Relaxed structures from a DFT study of an interstitial O2 molecule in amorphous In-Ga-Zn oxide (In:Ga:Zn = 5:1:3)

They can include metastable forms and reference structures, such as a clean host or a free molecule. Learned potentials proposed many of the starting structures, and made any amorphous part.

A periodic cell (Ga8In40O98Zn24, charge -2), relaxed in HSE06:
170
Lattice="12.8931 0 0 0 12.8931 0 0 0 12.8931" pbc="T T T"
O 11.181 1.13 0.248
O 4.095 10.1 0.181
O 7.243 10.886 0.247
O 7.507 3.16 0.276
O 5.815 7.962 0.372
Zn 9.29 1.803 0.494
O 12.031 8.444 0.549
In 1.334 4.708 0.666
O 12.466 3.308 0.889
In 6.225 1.633 0.984
O 4.292 2.631 0.965
O 3.197 5.905 0.955
O 8.956 8.575 0.989
In 3.805 7.909 1.151
O 1.124 0.872 1.38
Zn 0.615 7.685 1.415
O 8.203 0.629 1.566
O 9.517 5.603 1.599
O 12.647 5.901 1.643
Zn 0.963 11.793 1.605
O 6.148 5.389 1.658
Zn 7.053 8.842 1.72
Zn 4.469 11.249 1.718
In 10.818 9.806 1.766
Ga 12.291 1.651 1.866
Zn 2.747 1.85 2.004
In 7.938 4.192 2.02
O 5.464 12.865 1.961
In 4.279 4.465 2.067
O 9.665 2.902 2.179
O 2.278 3.727 2.307
In 11.175 4.413 2.324
Ga 9.328 7.259 2.251
In 7.469 11.681 2.257
O 2.048 8.178 2.509
O 5.948 10.208 2.619
O 12.577 10.753 2.618
O 2.666 11.282 2.581
O 11.265 0.512 2.933
O 9.263 10.687 2.889
O 6.482 2.684 3.021
O 4.659 7.852 3.09
O 7.79 7.7 3.2
O 10.663 8.083 3.232
In 9.253 1.124 3.448
O 12.449 2.974 3.464
In 6.152 6.462 3.58
O 3.614 1.402 3.736
In 1.448 9.833 3.731
Zn 5.666 0.894 3.824
Zn 1.157 4.115 3.772
O 7.689 5.036 3.972
O 4.376 5.313 4.088
O 7.386 12.863 4.097
O 10.722 5.377 4.221
In 2.871 7.01 4.183
In 2.9 12.419 4.334
O 1.101 5.887 4.44
In 12.142 6.887 4.449
Zn 9.353 9.362 4.41
In 11.683 11.947 4.383
In 5.165 9.549 4.464
O 0.291 8.6 4.813
O 3.107 9.04 4.942
O 1.039 11.58 4.938
O 9.104 2.571 5.037
In 7.098 3.221 4.993
Zn 8.865 6.13 5.016
O 4.526 11.431 5.128
O 7.297 9.959 5.226
O 9.764 12.798 5.219
O 10.831 10.295 5.319
Zn 12.813 2.424 5.376
O 1.651 3.295 5.523
Zn 10.288 4.049 5.586
O 5.895 7.568 5.607
In 3.543 2.338 5.708
O 12.279 0.642 5.792
O 5.66 1.832 5.793
In 8.011 11.833 5.85
O 8.91 7.874 5.902
O 2.861 0.449 6.237
O 6.547 4.608 6.397
O 3.016 6.626 6.355
Ga 7.26 8.559 6.43
In 4.906 5.834 6.475
In 12.181 9.284 6.496
Zn 1.921 4.952 6.631
O 11.807 7.078 6.561
In 10.33 1.294 6.654
O 11.511 3.124 6.771
O 9.25 5.201 6.754
Zn 2.791 8.559 6.811
In 0.925 12.627 6.913
O 3.782 3.971 6.979
In 4.183 11.771 7.214
O 6.37 12.001 7.183
In 9.951 7.109 7.628
O 12.555 11.072 7.632
O 8.491 1.58 7.657
O 1.086 8.675 7.723
In 6.392 1.167 7.807
O 4.112 9.666 7.754
O 8.967 11.493 7.869
In 7.622 4.751 8.131
O 7.007 9.044 8.146
O 1.112 1.338 8.308
Zn 11.889 4.256 8.288
O 0.848 5.182 8.268
O 10.972 8.892 8.343
O 2.273 11.732 8.343
In 12.818 7.092 8.529
O 4.52 0.501 8.608
O 11.105 0.581 8.566
Ga 4.624 3.853 8.627
O 5.341 5.606 8.595
In 10.767 10.991 8.74
O 6.197 2.971 8.902
O 8.352 6.644 8.868
In 7.2 10.954 8.943
O 11.119 5.877 9.023
In 1.047 10.236 9.151
Zn 2.702 0.786 9.251
Ga 12.553 1.442 9.346
In 9.065 0.668 9.445
Ga 4.307 9.511 9.538
O 7.099 0.045 9.686
O 3.302 3.283 9.717
Zn 7.139 7.833 9.752
O 12.543 3.242 9.911
O 8.451 4.068 9.862
In 1.556 4.408 10.187
O 2.73 6.239 10.285
O 0.362 8.188 10.313
O 5.373 10.892 10.267
Zn 4.653 6.188 10.357
O 5.213 8.129 10.401
O 2.687 9.764 10.416
O 12.255 10.79 10.383
Zn 5.227 0.111 10.496
In 9.55 5.68 10.563
O 9.761 11.912 10.555
O 10.13 2.017 10.703
O 7.846 9.481 10.855
O 12.867 0.81 11.071
In 7.05 3.224 11.083
O 3.202 0.742 11.173
Ga 1.617 7.241 11.292
O 8.887 1.781 11.443
O 10.462 7.478 11.413
O 5.359 4.645 11.482
O 7.725 6.528 11.506
In 11.713 9.108 11.5
O 5.759 1.635 11.7
In 3.919 2.78 11.726
In 11.432 12.388 11.784
In 11.694 2.924 11.87
O 0.554 5.823 11.856
O 1.931 3.406 12.032
O 10.674 4.707 12.023
In 5.957 9.674 11.974
Zn 8.759 10.942 11.976
Zn 8.723 8.062 12.079
Zn 1.593 0.47 12.151
Ga 2.472 10.109 12.204
O 1.292 11.417 12.616
Zn 6.298 6.02 12.691
Zn 11.612 6.278 12.686
O 2.074 8.326 12.705
O 10.639 10.69 12.723
